Relaxed surfaces of Mo2As2O11 (P4/n)

Miller indices refer to the conventional cell with roughly a = 6.4 Å, c = 10.0 Å. A slab's termination, or an adsorbate's site, needn't be the most stable one. Unless it was free, the lattice is the bulk crystal's, which may come from another functional.

A (001) slab (4 As, 4 Mo and 22 O atoms), relaxed in r2SCAN+rVV10:
30
Lattice="6.5298 0 0 0 6.5298 0 0 0 23.8258" pbc="T T F"
O 4.897 4.897 7.291
O 5.21 0.312 9.01
O 4.585 2.953 9.01
O 0.312 4.585 9.01
Mo 4.897 4.897 8.965
O 2.953 5.21 9.01
O 1.632 1.632 9.167
As 4.897 1.632 10.002
As 1.632 4.897 10.002
Mo 1.632 1.632 10.87
O 3.567 1.297 10.975
O 6.228 1.968 10.975
O 1.968 3.567 10.975
O 4.897 4.897 11
O 1.297 6.228 10.975
O 1.632 1.632 12.826
O 5.233 0.302 12.851
O 4.562 2.963 12.851
O 0.302 4.562 12.851
O 2.963 5.233 12.851
Mo 4.897 4.897 12.956
As 4.897 1.632 13.824
As 1.632 4.897 13.824
O 4.897 4.897 14.658
O 3.577 1.32 14.816
O 6.217 1.945 14.816
O 1.945 3.577 14.816
O 1.32 6.217 14.816
Mo 1.632 1.632 14.861
O 1.632 1.632 16.535

A (001) slab (8 As, 8 Mo and 44 O atoms), relaxed in r2SCAN+rVV10 with the first 40 atoms held:
60
Lattice="6.5298 0 0 0 6.5298 0 0 0 34.1349" pbc="T T F"
O 3.567 1.3 10.975
O 6.228 1.965 10.975
O 1.965 3.567 10.975
O 4.897 4.897 10.991
O 1.3 6.228 10.975
O 1.632 1.632 12.834
O 5.23 0.302 12.851
O 4.565 2.963 12.851
O 0.302 4.565 12.851
O 2.963 5.23 12.851
Mo 4.897 4.897 12.955
As 4.897 1.632 13.827
As 1.632 4.897 13.827
O 4.897 4.897 14.653
O 3.579 1.322 14.822
O 6.216 1.943 14.822
O 1.943 3.579 14.822
O 1.322 6.216 14.822
Mo 1.632 1.632 14.86
O 1.632 1.632 16.536
O 4.897 4.897 17.599
O 5.207 0.314 19.313
O 4.587 2.951 19.313
O 0.314 4.587 19.313
Mo 4.897 4.897 19.275
O 2.951 5.207 19.313
O 1.632 1.632 19.481
As 4.897 1.632 20.308
As 1.632 4.897 20.308
Mo 1.632 1.632 21.18
O 3.567 1.3 21.284
O 6.228 1.965 21.284
O 1.965 3.567 21.284
O 4.897 4.897 21.301
O 1.3 6.228 21.284
O 1.632 1.632 23.144
O 5.23 0.302 23.16
O 4.565 2.963 23.16
O 0.302 4.565 23.16
O 2.963 5.23 23.16
O 4.897 4.897 7.289
O 5.208 0.314 9.006
O 4.587 2.951 9.006
O 0.314 4.587 9.006
Mo 4.897 4.897 8.964
O 2.951 5.208 9.006
O 1.632 1.632 9.169
As 4.897 1.632 10
As 1.632 4.897 10
Mo 1.632 1.632 10.87
Mo 4.897 4.897 23.265
As 4.897 1.632 24.135
As 1.632 4.897 24.135
O 4.897 4.897 24.966
O 3.578 1.322 25.129
O 6.216 1.943 25.129
O 1.943 3.578 25.129
O 1.322 6.216 25.129
Mo 1.632 1.632 25.171
O 1.632 1.632 26.846
